Relaxed structures from a DFT study of Ti(HCl)(NH2)Cl2 adsorbed on N/Ti-terminated TiN(100)

They can include metastable forms and reference structures, such as a clean host or a free molecule. Learned potentials proposed many of the starting structures, and made any amorphous part.

A slab (Cl3H3N49Ti49, net moment 0.6 μB), relaxed in rev-vdW-DF2 with the first 48 atoms held:
104
Lattice="10.7848 0 0 -4.148 9.9552 0 0 0 25" pbc="T T F"
N 0.01 0 6
Ti 2.084 0.415 6
N 4.158 0.83 6
Ti 6.232 1.244 6
N 8.306 1.659 6
Ti -0.405 2.074 6
N 1.669 2.489 6
Ti 3.743 2.904 6
N 5.817 3.318 6
Ti 7.891 3.733 6
N -0.82 4.148 6
Ti 1.254 4.563 6
N 3.328 4.978 6
Ti 5.402 5.392 6
N 7.476 5.807 6
Ti -1.234 6.222 6
N 0.84 6.637 6
Ti 2.914 7.052 6
N 4.988 7.466 6
Ti 7.062 7.881 6
N -1.649 8.296 6
Ti 0.425 8.711 6
N 2.499 9.126 6
Ti 4.573 9.54 6
Ti 0.01 0 8.115
N 2.084 0.415 8.115
Ti 4.158 0.83 8.115
N 6.232 1.244 8.115
Ti 8.306 1.659 8.115
N -0.405 2.074 8.115
Ti 1.669 2.489 8.115
N 3.743 2.904 8.115
Ti 5.817 3.318 8.115
N 7.891 3.733 8.115
Ti -0.82 4.148 8.115
N 1.254 4.563 8.115
Ti 3.328 4.978 8.115
N 5.402 5.392 8.115
Ti 7.476 5.807 8.115
N -1.234 6.222 8.115
Ti 0.84 6.637 8.115
N 2.914 7.052 8.115
Ti 4.988 7.466 8.115
N 7.062 7.881 8.115
Ti -1.649 8.296 8.115
N 0.425 8.711 8.115
Ti 2.499 9.126 8.115
N 4.573 9.54 8.115
Ti 2.084 0.418 10.209
N 4.157 0.83 10.237
Ti 6.229 1.261 10.221
N 8.306 1.66 10.239
Ti -0.41 2.081 10.207
N 1.67 2.488 10.235
Ti 3.758 2.92 10.23
Ti 7.862 3.761 10.233
N -0.824 4.148 10.237
Ti 1.266 4.565 10.217
N 7.472 5.807 10.249
Ti -1.265 6.211 10.222
N 0.838 6.637 10.238
Ti 2.946 7.039 10.229
Ti 7.043 7.849 10.229
N -1.652 8.296 10.238
Ti 0.434 8.711 10.205
N 2.5 9.125 10.238
Ti 4.573 9.513 10.222
N -4.138 9.952 10.239
N 5.816 3.326 10.256
N 3.338 4.98 10.251
N 4.99 7.459 10.257
Ti 5.413 5.4 10.383
Ti 0.025 0.014 12.226
Ti 4.142 0.816 12.225
Ti 8.326 1.649 12.223
Ti 1.66 2.467 12.221
Ti -0.806 4.133 12.221
Ti 0.824 6.654 12.219
Ti -1.642 8.316 12.221
Ti 2.48 9.13 12.227
Ti 5.828 3.235 12.327
Ti 3.244 4.956 12.288
Ti 4.971 7.549 12.347
N 4.567 9.572 12.346
N 2.083 0.414 12.38
N 6.234 1.218 12.352
N -0.404 2.072 12.378
N 3.725 2.883 12.366
N 7.912 3.715 12.363
N 1.234 4.557 12.361
Ti 7.547 5.826 12.377
N -1.205 6.231 12.358
N 2.888 7.057 12.364
N 7.081 7.91 12.353
N 0.421 8.711 12.377
N 5.395 5.392 12.461
Ti 5.514 5.464 14.393
N 7.495 5.803 14.565
H 8.095 5.066 14.948
Cl 4.958 7.689 14.933
Cl 5.787 3.096 14.999
H 7.785 6.7 14.967
Cl 3.077 4.704 15.133
H 3.994 3.66 15.191

A slab (Cl3H3N49Ti49, net moment 0.6 μB), relaxed in rev-vdW-DF2 with the first 48 atoms held:
104
Lattice="10.7848 0 0 -4.148 9.9552 0 0 0 25" pbc="T T F"
N 0.01 0 6
Ti 2.084 0.415 6
N 4.158 0.83 6
Ti 6.232 1.244 6
N 8.306 1.659 6
Ti -0.405 2.074 6
N 1.669 2.489 6
Ti 3.743 2.904 6
N 5.817 3.318 6
Ti 7.891 3.733 6
N -0.82 4.148 6
Ti 1.254 4.563 6
N 3.328 4.978 6
Ti 5.402 5.392 6
N 7.476 5.807 6
Ti -1.234 6.222 6
N 0.84 6.637 6
Ti 2.914 7.052 6
N 4.988 7.466 6
Ti 7.062 7.881 6
N -1.649 8.296 6
Ti 0.425 8.711 6
N 2.499 9.126 6
Ti 4.573 9.54 6
Ti 0.01 0 8.115
N 2.084 0.415 8.115
Ti 4.158 0.83 8.115
N 6.232 1.244 8.115
Ti 8.306 1.659 8.115
N -0.405 2.074 8.115
Ti 1.669 2.489 8.115
N 3.743 2.904 8.115
Ti 5.817 3.318 8.115
N 7.891 3.733 8.115
Ti -0.82 4.148 8.115
N 1.254 4.563 8.115
Ti 3.328 4.978 8.115
N 5.402 5.392 8.115
Ti 7.476 5.807 8.115
N -1.234 6.222 8.115
Ti 0.84 6.637 8.115
N 2.914 7.052 8.115
Ti 4.988 7.466 8.115
N 7.062 7.881 8.115
Ti -1.649 8.296 8.115
N 0.425 8.711 8.115
Ti 2.499 9.126 8.115
N 4.573 9.54 8.115
Ti 2.055 0.443 10.233
N 4.154 0.83 10.237
Ti 6.243 1.246 10.217
N 1.665 2.489 10.249
Ti 3.712 2.893 10.222
N 5.816 3.318 10.238
Ti 7.924 3.72 10.229
Ti 1.236 4.53 10.229
N 3.326 4.978 10.238
Ti 5.412 5.392 10.205
N 7.477 5.806 10.238
Ti -1.234 6.195 10.222
N 0.84 6.634 10.239
Ti 2.914 7.054 10.209
N 4.987 7.467 10.237
Ti 7.059 7.898 10.221
N -1.65 8.297 10.239
Ti 0.42 8.717 10.207
N 2.499 9.125 10.234
Ti 4.588 9.556 10.23
N 0.009 0.008 10.256
N 8.315 1.661 10.251
N -0.817 4.14 10.257
Ti -0.394 2.081 10.384
Ti 4.172 0.814 12.221
Ti 5.802 3.336 12.219
Ti 3.336 4.998 12.221
Ti 7.458 5.812 12.226
Ti 0.854 6.651 12.226
Ti 4.972 7.452 12.225
Ti -1.629 8.285 12.223
Ti 2.49 9.103 12.221
Ti 8.221 1.637 12.288
Ti -0.836 4.23 12.347
N -1.24 6.254 12.345
Ti 6.659 9.872 12.326
N 2.105 0.396 12.363
N 6.211 1.239 12.361
Ti 1.74 2.508 12.377
N 3.773 2.912 12.358
N 7.866 3.739 12.364
N 1.274 4.591 12.353
N 5.399 5.393 12.377
N 2.913 7.051 12.38
N 7.064 7.854 12.352
N 0.426 8.709 12.378
N 4.555 9.52 12.367
N -0.412 2.073 12.461
Ti -0.293 2.147 14.393
N 1.689 2.484 14.565
H 2.286 1.744 14.946
Cl -0.848 4.372 14.933
H 1.982 3.379 14.969
Cl 6.625 9.736 14.998
Cl 8.058 1.377 15.134
H 8.978 0.334 15.188

A slab (Cl3H3N49Ti49, net moment 0.6 μB), relaxed in rev-vdW-DF2 with the first 48 atoms held:
104
Lattice="10.7848 0 0 -4.148 9.9552 0 0 0 25" pbc="T T F"
N 0.01 0 6
Ti 2.084 0.415 6
N 4.158 0.83 6
Ti 6.232 1.244 6
N 8.306 1.659 6
Ti -0.405 2.074 6
N 1.669 2.489 6
Ti 3.743 2.904 6
N 5.817 3.318 6
Ti 7.891 3.733 6
N -0.82 4.148 6
Ti 1.254 4.563 6
N 3.328 4.978 6
Ti 5.402 5.392 6
N 7.476 5.807 6
Ti -1.234 6.222 6
N 0.84 6.637 6
Ti 2.914 7.052 6
N 4.988 7.466 6
Ti 7.062 7.881 6
N -1.649 8.296 6
Ti 0.425 8.711 6
N 2.499 9.126 6
Ti 4.573 9.54 6
Ti 0.01 0 8.115
N 2.084 0.415 8.115
Ti 4.158 0.83 8.115
N 6.232 1.244 8.115
Ti 8.306 1.659 8.115
N -0.405 2.074 8.115
Ti 1.669 2.489 8.115
N 3.743 2.904 8.115
Ti 5.817 3.318 8.115
N 7.891 3.733 8.115
Ti -0.82 4.148 8.115
N 1.254 4.563 8.115
Ti 3.328 4.978 8.115
N 5.402 5.392 8.115
Ti 7.476 5.807 8.115
N -1.234 6.222 8.115
Ti 0.84 6.637 8.115
N 2.914 7.052 8.115
Ti 4.988 7.466 8.115
N 7.062 7.881 8.115
Ti -1.649 8.296 8.115
N 0.425 8.711 8.115
Ti 2.499 9.126 8.115
N 4.573 9.54 8.115
N 0.012 0 10.238
Ti 2.115 0.425 10.222
N 4.162 0.83 10.249
Ti -0.416 2.072 10.217
N 1.673 2.489 10.237
Ti 3.772 2.876 10.233
Ti 7.876 3.717 10.23
N -0.82 4.149 10.234
Ti 1.26 4.556 10.207
N 3.329 4.976 10.239
Ti 5.405 5.375 10.221
N 7.477 5.807 10.237
Ti -1.235 6.219 10.209
N 0.839 6.64 10.239
Ti 2.914 7.078 10.222
N 4.987 7.467 10.238
Ti 7.052 7.881 10.205
N -1.647 8.296 10.238
Ti 0.443 8.743 10.229
Ti 4.54 9.553 10.229
N 8.297 1.657 10.251
N 5.818 3.311 10.256
N 2.497 9.133 10.257
Ti 6.221 1.237 10.384
Ti 1.655 2.504 12.221
Ti -0.811 4.17 12.221
Ti 3.309 4.988 12.223
Ti 7.492 5.821 12.225
Ti 0.825 6.623 12.226
Ti 5.006 7.462 12.227
Ti -1.656 8.275 12.221
Ti -4.122 9.938 12.219
Ti 8.391 1.681 12.288
Ti 5.806 3.401 12.326
N 2.919 7.02 12.345
Ti 2.516 9.044 12.347
N 2.054 0.406 12.358
Ti 4.087 0.81 12.377
N -0.384 2.08 12.361
N 3.723 2.922 12.363
N 7.91 3.754 12.366
N 1.253 4.565 12.378
N 5.4 5.419 12.352
N -1.234 6.223 12.38
N 7.065 7.881 12.377
N 0.405 8.683 12.353
N 4.598 9.535 12.364
N 6.239 1.245 12.461
Ti 6.12 1.171 14.393
N 4.139 0.835 14.566
H 3.54 1.575 14.945
Cl 2.528 8.901 14.933
Cl 5.846 3.538 15
H -0.303 9.895 14.969
Cl 8.557 1.937 15.135
H 7.64 2.981 15.19
